Relaxed surfaces of PtSnO4 (P-421m)

Miller indices refer to the conventional cell with roughly a = 4.6 Å, c = 6.4 Å. A slab's termination, or an adsorbate's site, needn't be the most stable one. Unless it was free, the lattice is the bulk crystal's, which may come from another functional.

A (110) slab (32 O, 8 Pt and 8 Sn atoms), relaxed in r2SCAN:
48
Lattice="6.3858 0 0 0 6.5711 0 0 0 26.6937" pbc="T T F"
O 2.294 1.643 7.114
O 5.689 1.643 7.126
Sn 4.004 1.643 8.213
O 0.791 3.662 8.291
O 3.997 3.713 8.305
O 3.997 6.144 8.305
O 0.791 6.194 8.291
Pt 0.798 1.643 8.39
Pt 5.588 4.928 8.429
Sn 2.382 4.928 8.512
O 2.441 1.643 9.621
O 5.56 1.643 9.673
O 2.367 4.928 10.505
O 5.587 4.928 10.455
Sn 2.394 1.643 11.629
O 0.785 0.364 11.664
O 4.028 0.392 11.726
Pt 5.611 1.643 11.661
O 0.785 2.922 11.664
O 4.028 2.894 11.726
Pt 0.766 4.928 11.723
Sn 3.991 4.928 11.789
O 2.339 4.928 12.996
O 5.614 4.928 13.008
O 2.339 1.643 13.698
O 5.614 1.643 13.686
Sn 3.991 1.643 14.905
Pt 0.766 1.643 14.97
O 0.785 3.649 15.029
O 4.028 3.677 14.967
Pt 5.611 4.928 15.033
O 0.785 6.207 15.029
O 4.028 6.179 14.967
Sn 2.394 4.928 15.064
O 2.367 1.643 16.188
O 5.587 1.643 16.239
O 5.56 4.928 17.02
O 2.441 4.928 17.073
Sn 2.382 1.643 18.181
Pt 5.588 1.643 18.264
Pt 0.798 4.928 18.304
O 0.791 0.377 18.403
O 3.997 0.428 18.388
O 0.791 2.909 18.403
O 3.997 2.858 18.388
Sn 4.004 4.928 18.48
O 2.294 4.928 19.58
O 5.689 4.928 19.568

A (100) slab (24 O, 6 Pt and 6 Sn atoms), relaxed in r2SCAN:
36
Lattice="4.6465 0 0 0 6.3858 0 0 0 27.7043" pbc="T T F"
O 1.463 2.273 7.136
O 1.57 5.625 7.069
Sn 2.201 3.958 7.99
Pt 2.292 0.752 8.087
O 3.376 5.529 8.808
O 3.263 2.397 8.856
O 1.035 0.762 9.588
O 0.934 4.013 9.568
Sn 4.599 2.391 10.367
Pt 4.635 5.589 10.353
O 3.647 0.772 11.176
O 3.697 4.035 11.21
O 1.364 2.354 11.855
O 1.317 5.598 11.882
Pt 2.305 0.768 12.688
Sn 2.29 4 12.694
O 3.245 2.367 13.493
O 3.279 5.596 13.529
O 0.956 0.79 14.175
O 0.922 4.019 14.211
Sn 4.614 2.386 15.011
Pt 4.629 5.618 15.016
O 3.64 0.788 15.823
O 3.688 4.032 15.849
O 1.374 2.351 16.495
O 1.324 5.614 16.528
Sn 2.276 3.995 17.337
Pt 2.312 0.797 17.351
O 3.257 2.373 18.136
O 3.358 5.623 18.116
O 0.94 3.989 18.848
O 1.052 0.857 18.896
Pt 4.615 5.634 19.617
Sn 4.525 2.428 19.714
O 3.893 0.761 20.635
O 3.786 4.113 20.568

A (210) slab (40 O, 10 Pt and 10 Sn atoms), relaxed in r2SCAN with the first 24 atoms held:
60
Lattice="6.3858 0 0 0 10.3898 0 0 0 25.2481" pbc="T T F"
O 0.789 8.138 11.066
O 4.025 8.171 11.077
O 2.361 2.471 11.329
O 5.596 2.482 11.296
Sn 2.388 9.351 11.47
Pt 5.615 9.351 11.47
O 2.361 5.841 11.61
O 5.596 5.83 11.644
O 4.025 0.14 11.863
O 0.789 0.174 11.874
Pt 0.771 2.078 12.509
Sn 3.998 2.078 12.509
O 0.789 3.982 13.144
O 4.025 4.016 13.155
O 2.361 8.705 13.407
O 5.596 8.716 13.374
Sn 2.388 5.195 13.548
Pt 5.615 5.195 13.548
O 2.361 1.685 13.688
O 5.596 1.674 13.722
O 4.025 6.374 13.941
O 0.789 6.408 13.952
Pt 0.771 8.312 14.587
Sn 3.998 8.312 14.587
O 5.615 10.127 7.138
O 2.2 10.249 7.124
Sn 3.967 10.385 8.224
Pt 0.775 10.002 8.356
O 0.811 2.247 8.574
O 4.051 1.992 8.734
O 5.644 6.611 9.228
O 2.263 6.655 9.231
Pt 5.66 3.187 9.34
Sn 2.402 3.097 9.412
O 5.621 9.902 9.59
O 2.416 10.013 9.552
O 3.982 4.267 9.769
O 0.803 4.393 9.794
Sn 3.964 6.266 10.303
Pt 0.76 6.25 10.435
O 0.799 10.19 15.347
O 3.984 10.228 15.308
O 2.405 4.373 15.413
O 5.571 4.464 15.392
Sn 2.374 1.087 15.589
Pt 5.585 1.009 15.706
O 2.35 8.014 15.79
O 5.613 7.983 15.838
O 0.766 2.145 16.274
O 3.993 2.101 16.264
Pt 0.781 4.154 16.634
Sn 3.975 4.124 16.793
O 0.821 6.056 17.07
O 3.963 6.152 17.059
Pt 5.599 7.201 17.63
Sn 2.405 7.314 17.706
O 2.27 3.862 17.881
O 5.67 3.906 17.871
O 0.741 8.162 18.425
O 4.116 8.227 18.393

A (201) slab (40 O, 10 Pt and 10 Sn atoms), relaxed in r2SCAN:
60
Lattice="4.6465 0 0 0 13.5906 0 0 0 25.2338" pbc="T T F"
O 1.531 0.836 7.347
O 0.543 9.231 7.62
Pt 2.358 12.849 7.928
O 3.608 5.781 8.055
O 2.963 11.06 8.088
O 1.607 4.073 8.162
Sn 4.532 7.463 8.252
O 3.728 0.716 8.448
Sn 2.354 2.293 8.526
O 0.573 12.168 8.511
Pt 4.488 10.461 9.071
O 1.461 6.922 9.358
Pt 2.437 5.175 9.582
O 3.723 8.7 9.595
O 3.513 3.464 9.766
O 1.128 1.7 10.034
Sn 0.029 13.505 10.072
O 1.397 9.976 10.338
O 3.79 11.675 10.535
Sn 2.253 8.159 10.827
O 1.07 4.65 11.032
O 3.26 6.39 11.021
Pt 0.089 2.917 11.252
O 3.763 1.132 11.443
O 1.501 12.958 11.364
Pt 2.277 11.144 11.746
O 0.803 7.693 12.123
O 3.079 9.355 12.252
Sn 0.02 5.829 12.401
O 3.677 4.067 12.517
O 1.353 2.375 12.717
Sn 2.344 0.613 12.833
O 0.756 10.677 12.982
O 3.126 12.34 13.111
Pt 4.601 8.889 13.488
O 1.439 5.31 13.79
O 3.824 7.075 13.87
Pt 2.413 3.525 13.981
O 0.937 0.052 14.213
O 3.393 1.792 14.202
Sn 4.576 11.874 14.407
O 1.467 8.357 14.698
O 3.721 10.057 14.896
O 3.452 4.742 15.199
Sn 2.353 6.527 15.162
O 1.189 2.978 15.468
O 1.399 11.332 15.639
Pt 0.114 1.267 15.651
O 3.785 13.11 15.876
Pt 2.165 9.572 16.163
Sn 0.031 4.149 16.708
O 2.896 7.865 16.723
O 1.405 5.726 16.786
Sn 2.209 12.569 16.982
O 3.93 2.369 17.072
O 0.64 8.972 17.146
O 1.284 0.661 17.179
Pt 0.034 7.184 17.305
O 2.866 10.801 17.614
O 3.854 5.606 17.887
